Relaxed surfaces of LaSiRu2 (Cmcm)

Miller indices refer to the conventional cell with roughly a = 4.2 Å, b = 17.4 Å, c = 4.2 Å. A slab's termination, or an adsorbate's site, needn't be the most stable one. Unless it was free, the lattice is the bulk crystal's, which may come from another functional.

A (010) slab with H added as an adsorbate (1 H, 4 La, 8 Ru and 4 Si atoms), relaxed in RPBE with the first 10 atoms held:
17
Lattice="4.3158 4.3882 0 -4.3158 4.3882 0 0 0 22.6295" pbc="T T F"
Si -1.079 4.388 6.775
Si 3.237 4.388 6.775
Ru -1.079 2.194 7.687
Ru -3.237 4.388 7.711
Ru 1.079 4.388 7.711
Ru -1.079 6.582 7.687
Si 1.079 2.194 8.78
Si 1.079 6.582 8.78
La -1.079 4.388 10.068
La 3.237 4.388 10.068
Ru 1.048 2.162 11.399
Ru 1.11 6.55 11.399
Ru -1.079 6.563 12.315
Ru -1.079 2.061 12.517
La -3.239 4.333 13.402
La 1.081 4.333 13.402
H -1.079 1.431 14.126

A (010) slab with H added as an adsorbate (1 H, 4 La, 8 Ru and 4 Si atoms), relaxed in RPBE with the first 8 atoms held:
17
Lattice="4.3158 4.3882 0 -4.3158 4.3882 0 0 0 22.6295" pbc="T T F"
La -3.237 4.388 6.78
La 1.079 4.388 6.78
Ru -1.079 2.194 7.827
Ru -1.079 6.582 7.827
Ru 1.079 2.194 8.823
Ru 1.079 6.582 8.823
La -1.079 4.388 10.062
La 3.237 4.388 10.062
Si 1.083 2.191 11.393
Si 1.075 6.579 11.393
Ru -3.226 4.384 12.441
Ru 1.068 4.384 12.441
Ru -1.079 2.18 12.473
Ru -1.079 6.553 12.544
Si -1.079 4.344 13.425
Si 3.237 4.387 13.369
H -1.079 5.971 14.147

A (010) slab with NH2 added as an adsorbate (2 H, 4 La, 1 N, 8 Ru and 4 Si atoms), relaxed in RPBE with the first 10 atoms held:
19
Lattice="4.3158 4.3882 0 -4.3158 4.3882 0 0 0 22.6295" pbc="T T F"
Si -1.079 4.388 6.775
Si 3.237 4.388 6.775
Ru -1.079 2.194 7.687
Ru -3.237 4.388 7.711
Ru 1.079 4.388 7.711
Ru -1.079 6.582 7.687
Si 1.079 2.194 8.78
Si 1.079 6.582 8.78
La -1.079 4.388 10.068
La 3.237 4.388 10.068
Ru 1.08 2.194 11.361
Ru 1.078 6.582 11.361
Ru -1.079 2.097 12.312
Ru -1.079 6.684 12.312
La -2.98 4.391 13.495
La 0.822 4.391 13.495
N -1.079 4.396 15.245
H -1.079 3.583 15.875
H -1.079 5.217 15.865

A (010) slab with NH2 added as an adsorbate (2 H, 4 La, 1 N, 8 Ru and 4 Si atoms), relaxed in RPBE with the first 8 atoms held:
19
Lattice="4.3158 4.3882 0 -4.3158 4.3882 0 0 0 22.6295" pbc="T T F"
La -3.237 4.388 6.78
La 1.079 4.388 6.78
Ru -1.079 2.194 7.827
Ru -1.079 6.582 7.827
Ru 1.079 2.194 8.823
Ru 1.079 6.582 8.823
La -1.079 4.388 10.062
La 3.237 4.388 10.062
Si 1.079 2.194 11.392
Si 1.079 6.582 11.392
Ru -1.079 2.197 12.444
Ru -3.234 4.388 12.423
Ru 1.076 4.388 12.423
Ru -1.079 6.579 12.444
Si 3.237 4.388 13.347
Si -1.079 4.388 13.532
N -1.079 4.39 15.27
H -1.079 3.543 15.827
H -1.079 5.239 15.825

A (150) slab with H added as an adsorbate (1 H, 12 La, 24 Ru and 12 Si atoms), relaxed in RPBE with the first 24 atoms held:
49
Lattice="8.6316 0 0 0 13.7426 0 0 0 22.2426" pbc="T T F"
Ru 1.079 5.378 6.69
Ru 5.395 5.378 6.69
Ru 3.237 11.273 6.837
Ru 7.553 11.273 6.837
La 3.237 8.113 7.207
La 7.553 8.113 7.207
Si 3.237 13.6 7.15
Si 7.553 13.6 7.15
La 1.079 2.534 7.315
La 5.395 2.534 7.315
Ru 3.237 4.948 7.588
Ru 7.553 4.948 7.588
Si 1.079 10.63 7.652
Si 5.395 10.63 7.652
Ru 1.079 13.033 7.962
Ru 5.395 13.033 7.962
Ru 3.237 1.039 9.225
Ru 7.553 1.039 9.225
Ru 1.079 9.044 9.488
Ru 5.395 9.044 9.488
Si 3.237 3.447 9.59
Si 7.553 3.447 9.59
La 3.237 11.616 9.949
La 7.553 11.616 9.949
La 1.075 5.91 9.798
La 5.398 5.91 9.798
Si 1.085 0.322 10.163
Si 5.389 0.322 10.163
Ru 3.237 8.452 10.239
Ru 7.552 8.489 10.261
Ru 1.076 2.737 10.519
Ru 5.398 2.737 10.519
Ru 3.237 4.477 11.783
Ru 7.553 4.494 11.771
Si 3.237 6.88 12.092
Si 7.553 6.903 12.101
Ru 1.104 12.6 12.189
Ru 5.372 12.6 12.189
La 3.237 1.367 12.42
La 7.553 1.254 12.458
Si 1.068 3.916 12.598
Si 5.406 3.916 12.598
La 1.136 9.404 12.582
La 5.337 9.403 12.582
Ru 1.08 6.238 12.914
Ru 5.394 6.238 12.914
Ru 3.238 11.87 12.952
Ru 7.553 12.211 13.048
H 3.238 10.402 13.858

A (150) slab with H added as an adsorbate (1 H, 12 La, 24 Ru and 12 Si atoms), relaxed in RPBE with the first 24 atoms held:
49
Lattice="8.6316 0 0 0 13.7426 0 0 0 22.2426" pbc="T T F"
Ru 1.079 5.378 6.69
Ru 5.395 5.378 6.69
Ru 3.237 11.273 6.837
Ru 7.553 11.273 6.837
La 3.237 8.113 7.207
La 7.553 8.113 7.207
Si 3.237 13.6 7.15
Si 7.553 13.6 7.15
La 1.079 2.534 7.315
La 5.395 2.534 7.315
Ru 3.237 4.948 7.588
Ru 7.553 4.948 7.588
Si 1.079 10.63 7.652
Si 5.395 10.63 7.652
Ru 1.079 13.033 7.962
Ru 5.395 13.033 7.962
Ru 3.237 1.039 9.225
Ru 7.553 1.039 9.225
Ru 1.079 9.044 9.488
Ru 5.395 9.044 9.488
Si 3.237 3.447 9.59
Si 7.553 3.447 9.59
La 3.237 11.616 9.949
La 7.553 11.616 9.949
La 1.079 5.905 9.809
La 5.395 5.907 9.808
Si 5.392 0.332 10.145
Si 1.084 0.291 10.174
Ru 3.237 8.475 10.262
Ru 7.554 8.477 10.263
Ru 1.078 2.727 10.514
Ru 5.394 2.737 10.506
Ru 3.236 4.478 11.777
Ru 7.552 4.479 11.776
Si 3.231 6.884 12.102
Si 7.558 6.884 12.101
Ru 1.069 12.566 12.246
Ru 5.378 12.6 12.172
La 3.215 1.225 12.417
La 7.558 1.217 12.419
La 1.08 9.428 12.542
La 5.389 9.404 12.54
Si 1.078 3.903 12.592
Si 5.395 3.903 12.59
Ru 1.079 6.221 12.925
Ru 5.394 6.227 12.915
Ru 3.272 12.099 13.09
Ru 7.482 12.087 13.108
H 0.782 11.751 13.804

A (150) slab with H added as an adsorbate (1 H, 12 La, 24 Ru and 12 Si atoms), relaxed in RPBE with the first 24 atoms held:
49
Lattice="8.6316 0 0 0 13.7426 0 0 0 22.2426" pbc="T T F"
Ru 1.079 5.378 6.69
Ru 5.395 5.378 6.69
Ru 3.237 11.273 6.837
Ru 7.553 11.273 6.837
La 3.237 8.113 7.207
La 7.553 8.113 7.207
Si 3.237 13.6 7.15
Si 7.553 13.6 7.15
La 1.079 2.534 7.315
La 5.395 2.534 7.315
Ru 3.237 4.948 7.588
Ru 7.553 4.948 7.588
Si 1.079 10.63 7.652
Si 5.395 10.63 7.652
Ru 1.079 13.033 7.962
Ru 5.395 13.033 7.962
Ru 3.237 1.039 9.225
Ru 7.553 1.039 9.225
Ru 1.079 9.044 9.488
Ru 5.395 9.044 9.488
Si 3.237 3.447 9.59
Si 7.553 3.447 9.59
La 3.237 11.616 9.949
La 7.553 11.616 9.949
La 1.083 5.905 9.803
La 5.397 5.907 9.802
Si 5.398 0.339 10.142
Si 1.072 0.304 10.176
Ru 3.238 8.476 10.262
Ru 7.554 8.474 10.26
Ru 1.082 2.723 10.524
Ru 5.399 2.743 10.504
Ru 3.246 4.482 11.779
Ru 7.558 4.479 11.78
Si 3.245 6.887 12.101
Si 7.565 6.882 12.097
Ru 5.404 12.609 12.147
Ru 1.047 12.616 12.263
La 3.27 1.249 12.423
La 7.571 1.263 12.433
La 1.097 9.445 12.535
La 5.426 9.361 12.548
Si 1.089 3.914 12.592
Si 5.401 3.9 12.594
Ru 1.088 6.235 12.916
Ru 5.405 6.226 12.919
Ru 3.304 12.041 13.026
Ru 7.519 12.099 13.044
H 1.987 13.017 13.801

A (150) slab with NH2 added as an adsorbate (2 H, 12 La, 1 N, 24 Ru and 12 Si atoms), relaxed in RPBE with the first 24 atoms held:
51
Lattice="8.6316 0 0 0 13.7426 0 0 0 22.2426" pbc="T T F"
Ru 1.079 5.378 6.69
Ru 5.395 5.378 6.69
Ru 3.237 11.273 6.837
Ru 7.553 11.273 6.837
La 3.237 8.113 7.207
La 7.553 8.113 7.207
Si 3.237 13.6 7.15
Si 7.553 13.6 7.15
La 1.079 2.534 7.315
La 5.395 2.534 7.315
Ru 3.237 4.948 7.588
Ru 7.553 4.948 7.588
Si 1.079 10.63 7.652
Si 5.395 10.63 7.652
Ru 1.079 13.033 7.962
Ru 5.395 13.033 7.962
Ru 3.237 1.039 9.225
Ru 7.553 1.039 9.225
Ru 1.079 9.044 9.488
Ru 5.395 9.044 9.488
Si 3.237 3.447 9.59
Si 7.553 3.447 9.59
La 3.237 11.616 9.949
La 7.553 11.616 9.949
La 1.086 5.915 9.79
La 5.388 5.915 9.79
Si 1.082 0.341 10.141
Si 5.392 0.341 10.141
Ru 3.237 8.465 10.221
Ru 7.553 8.508 10.327
Ru 1.081 2.74 10.503
Ru 5.393 2.74 10.503
Ru 3.237 4.486 11.762
Ru 7.553 4.451 11.773
Si 7.553 6.827 12.055
Si 3.237 6.906 12.077
Ru 1.093 12.62 12.134
Ru 5.381 12.621 12.134
La 3.237 1.253 12.449
La 7.553 1.279 12.458
Si 1.09 3.902 12.589
Si 5.384 3.902 12.589
La 0.896 9.41 12.748
La 5.577 9.41 12.748
Ru 1.084 6.219 12.879
Ru 5.39 6.219 12.879
Ru 7.553 12.294 13.033
Ru 3.237 12.197 13.055
N 7.552 9.295 14.341
H 7.552 8.389 14.83
H 7.553 10.015 15.075

A (150) slab with NH2 added as an adsorbate (2 H, 12 La, 1 N, 24 Ru and 12 Si atoms), relaxed in RPBE with the first 24 atoms held:
51
Lattice="8.6316 0 0 0 13.7426 0 0 0 22.2426" pbc="T T F"
Ru 1.079 5.378 6.69
Ru 5.395 5.378 6.69
Ru 3.237 11.273 6.837
Ru 7.553 11.273 6.837
La 3.237 8.113 7.207
La 7.553 8.113 7.207
Si 3.237 13.6 7.15
Si 7.553 13.6 7.15
La 1.079 2.534 7.315
La 5.395 2.534 7.315
Ru 3.237 4.948 7.588
Ru 7.553 4.948 7.588
Si 1.079 10.63 7.652
Si 5.395 10.63 7.652
Ru 1.079 13.033 7.962
Ru 5.395 13.033 7.962
Ru 3.237 1.039 9.225
Ru 7.553 1.039 9.225
Ru 1.079 9.044 9.488
Ru 5.395 9.044 9.488
Si 3.237 3.447 9.59
Si 7.553 3.447 9.59
La 3.237 11.616 9.949
La 7.553 11.616 9.949
La 1.076 5.913 9.8
La 5.393 5.908 9.801
Si 1.073 0.324 10.16
Si 5.405 0.315 10.169
Ru 3.235 8.47 10.244
Ru 7.553 8.471 10.26
Ru 1.079 2.74 10.511
Ru 5.395 2.732 10.516
Ru 3.237 4.487 11.771
Ru 7.55 4.481 11.778
Si 3.236 6.895 12.095
Si 7.541 6.886 12.096
Ru 1.058 12.619 12.177
Ru 5.445 12.597 12.202
La 3.239 1.253 12.443
La 7.55 1.332 12.424
La 5.379 9.416 12.491
Si 1.084 3.912 12.592
Si 5.387 3.913 12.595
La 1.015 9.415 12.693
Ru 1.075 6.233 12.901
Ru 5.39 6.232 12.92
Ru 3.237 12.185 13.011
Ru 7.584 11.957 13.054
N 8.151 10.495 14.508
H 7.416 9.953 14.977
H 8.602 11.014 15.271

A (150) slab with NH2 added as an adsorbate (2 H, 12 La, 1 N, 24 Ru and 12 Si atoms), relaxed in RPBE with the first 24 atoms held:
51
Lattice="8.6316 0 0 0 13.7426 0 0 0 22.2426" pbc="T T F"
Ru 1.079 5.378 6.69
Ru 5.395 5.378 6.69
Ru 3.237 11.273 6.837
Ru 7.553 11.273 6.837
La 3.237 8.113 7.207
La 7.553 8.113 7.207
Si 3.237 13.6 7.15
Si 7.553 13.6 7.15
La 1.079 2.534 7.315
La 5.395 2.534 7.315
Ru 3.237 4.948 7.588
Ru 7.553 4.948 7.588
Si 1.079 10.63 7.652
Si 5.395 10.63 7.652
Ru 1.079 13.033 7.962
Ru 5.395 13.033 7.962
Ru 3.237 1.039 9.225
Ru 7.553 1.039 9.225
Ru 1.079 9.044 9.488
Ru 5.395 9.044 9.488
Si 3.237 3.447 9.59
Si 7.553 3.447 9.59
La 3.237 11.616 9.949
La 7.553 11.616 9.949
La 1.079 5.903 9.77
La 5.394 5.913 9.794
Si 1.079 0.34 10.147
Si 5.395 0.332 10.15
Ru 3.219 8.476 10.283
Ru 7.57 8.476 10.283
Ru 1.079 2.743 10.5
Ru 5.395 2.747 10.521
Ru 3.207 4.479 11.78
Ru 7.583 4.478 11.78
Si 3.182 6.861 12.09
Si 7.607 6.86 12.088
Ru 5.394 12.576 12.142
Ru 1.079 12.633 12.163
La 3.227 1.256 12.447
La 7.559 1.256 12.447
La 5.392 9.403 12.509
Si 1.08 3.874 12.628
Si 5.395 3.953 12.574
La 1.077 9.394 12.688
Ru 5.395 6.285 12.837
Ru 1.079 6.234 13.06
Ru 3.235 12.188 13.055
Ru 7.553 12.187 13.054
N 1.058 7.806 14.588
H 0.234 7.654 15.176
H 1.865 7.655 15.201

A (150) slab (12 La, 24 Ru and 12 Si atoms), relaxed in RPBE with the first 24 atoms held:
48
Lattice="8.6316 0 0 0 13.7426 0 0 0 22.2426" pbc="T T F"
Ru 1.079 5.378 6.69
Ru 5.395 5.378 6.69
Ru 3.237 11.273 6.837
Ru 7.553 11.273 6.837
La 3.237 8.113 7.207
La 7.553 8.113 7.207
Si 3.237 13.6 7.15
Si 7.553 13.6 7.15
La 1.079 2.534 7.315
La 5.395 2.534 7.315
Ru 3.237 4.948 7.588
Ru 7.553 4.948 7.588
Si 1.079 10.63 7.652
Si 5.395 10.63 7.652
Ru 1.079 13.033 7.962
Ru 5.395 13.033 7.962
Ru 3.237 1.039 9.225
Ru 7.553 1.039 9.225
Ru 1.079 9.044 9.488
Ru 5.395 9.044 9.488
Si 3.237 3.447 9.59
Si 7.553 3.447 9.59
La 3.237 11.616 9.949
La 7.553 11.616 9.949
La 1.079 5.904 9.803
La 5.395 5.905 9.803
Si 1.079 0.325 10.154
Si 5.395 0.324 10.154
Ru 3.239 8.474 10.259
Ru 7.552 8.474 10.259
Ru 1.079 2.733 10.519
Ru 5.395 2.732 10.519
Ru 3.238 4.481 11.782
Ru 7.552 4.481 11.782
Si 3.239 6.884 12.097
Si 7.551 6.884 12.097
Ru 1.079 12.565 12.155
Ru 5.395 12.564 12.156
La 3.235 1.241 12.428
La 7.555 1.241 12.429
La 1.079 9.386 12.533
La 5.395 9.386 12.533
Si 1.079 3.913 12.593
Si 5.395 3.909 12.596
Ru 1.079 6.236 12.92
Ru 5.395 6.232 12.926
Ru 3.236 12.136 13.052
Ru 7.553 12.135 13.052
